Relaxed structures: GaAs0.4375Sb0.5625/In0.6875Ga0.3125As on InP(110)

Each layer is strained to the substrate's lattice, and an alloy is one quasirandom cell.

A superlattice of the two layers (As46Ga42In22Sb18), relaxed in r2SCAN:
128
Lattice="8.3226 0 0 0 11.77 0 0 0 33.7248" pbc="T T T"
Ga 4.062 6.016 1.039
As 2.072 10.266 1.026
As 6.252 10.266 0.961
Ga 4.158 11.608 0.972
Ga 0.006 11.692 0.987
As 2.05 4.569 1.068
Sb 6.265 4.563 1.099
Ga 0.093 6.055 1.089
As 0.049 1.458 2.964
Sb 4.133 1.48 2.999
Ga 1.993 3.004 2.967
As 4.129 7.489 3.022
Ga 6.238 8.824 2.973
Ga 6.353 2.87 3.08
As 0.029 7.505 3.068
Ga 2.082 8.914 3.104
Ga 0.108 0.081 5.025
Ga 4.161 6.045 5.017
Ga 4.043 0.017 5.138
Sb 2.061 4.494 5.137
Sb 6.262 4.485 5.134
Ga 0 6.079 5.061
As 2.063 10.355 5.138
Sb 6.249 10.362 5.126
Sb 0.035 1.496 7.268
Sb 4.125 1.499 7.294
Ga 6.244 3.018 7.294
Sb 0.028 7.466 7.28
Sb 4.134 7.459 7.262
Ga 2.069 9.064 7.264
Ga 2.075 3.126 7.398
Ga 6.254 8.981 7.375
As 2.061 4.514 9.43
Sb 6.256 4.498 9.443
Ga 0.099 5.984 9.44
As 2.07 10.34 9.391
As 6.257 10.34 9.417
Ga 0.008 11.742 9.433
Ga 4.16 11.666 9.37
Ga 4.057 5.965 9.452
As 0.047 1.469 11.405
Sb 4.135 1.485 11.42
Ga 1.993 2.989 11.364
As 0.029 7.494 11.381
As 4.13 7.485 11.392
Ga 6.24 8.821 11.373
Ga 2.081 8.909 11.433
Ga 6.351 2.867 11.485
Ga 0.102 0.066 13.433
Ga 4.159 6.047 13.38
Ga 0.001 6.095 13.383
Sb 2.056 4.512 13.512
Sb 6.266 4.515 13.517
As 2.057 10.335 13.499
Ga 4.048 11.75 13.525
Sb 6.255 10.342 13.553
Sb 0.015 1.511 15.644
Sb 4.145 1.527 15.633
Sb 4.147 7.447 15.611
Sb 0.013 7.459 15.6
Ga 2.074 9.018 15.61
Ga 6.246 3.051 15.692
Ga 2.076 3.093 15.75
Ga 6.246 8.953 15.806
As 6.238 4.264 17.802
In 8.303 5.833 17.848
As 2.085 10.187 17.767
As 2.08 4.314 17.86
In 4.179 5.858 17.925
In 4.18 11.697 17.896
As 6.233 10.109 17.979
In 8.304 11.696 17.962
In 6.243 2.877 20.031
As 8.225 7.343 19.97
In 2.081 8.764 19.983
As 4.158 1.346 20.06
In 2.076 2.877 20.054
As 4.258 7.309 20.129
Ga 6.247 8.757 20.064
As -0.001 1.299 20.203
As 2.182 4.495 22.12
As 6.144 4.468 22.114
In 8.311 5.917 22.144
Ga 4.18 5.929 22.167
As 6.339 10.125 22.152
As 1.984 10.19 22.2
In 4.177 11.605 22.17
Ga 8.309 11.615 22.191
As 8.314 1.301 24.167
In 2.074 2.895 24.201
In 6.247 2.884 24.18
As 4.162 7.391 24.168
Ga 2.077 8.768 24.208
Ga 6.247 8.762 24.234
As 4.166 1.364 24.258
As 0.003 7.439 24.26
As 6.253 4.328 26.338
As 2.087 10.1 26.271
As 2.072 4.356 26.371
In 4.18 5.902 26.373
In 8.308 5.897 26.367
As 6.233 10.024 26.381
In 4.18 11.623 26.364
In 8.303 11.633 26.381
As 4.158 1.339 28.497
In 2.075 2.885 28.532
In 6.246 2.88 28.506
As 8.226 7.343 28.526
In 2.083 8.756 28.523
Ga 6.247 8.752 28.523
As 0 1.278 28.625
As 4.26 7.303 28.62
As 6.136 4.439 30.606
As 2.183 4.481 30.615
As 6.334 10.132 30.592
In 4.176 11.631 30.633
Ga 8.314 11.62 30.644
Ga 4.178 5.926 30.67
In 8.304 5.898 30.693
As 1.99 10.207 30.704
As 0.01 1.277 32.653
In 6.241 2.842 32.659
In 2.073 2.922 32.718
As 4.145 7.399 32.691
Ga 2.072 8.815 32.73
Ga 6.251 8.791 32.687
As 4.141 1.326 32.774
As 0.016 7.449 32.807
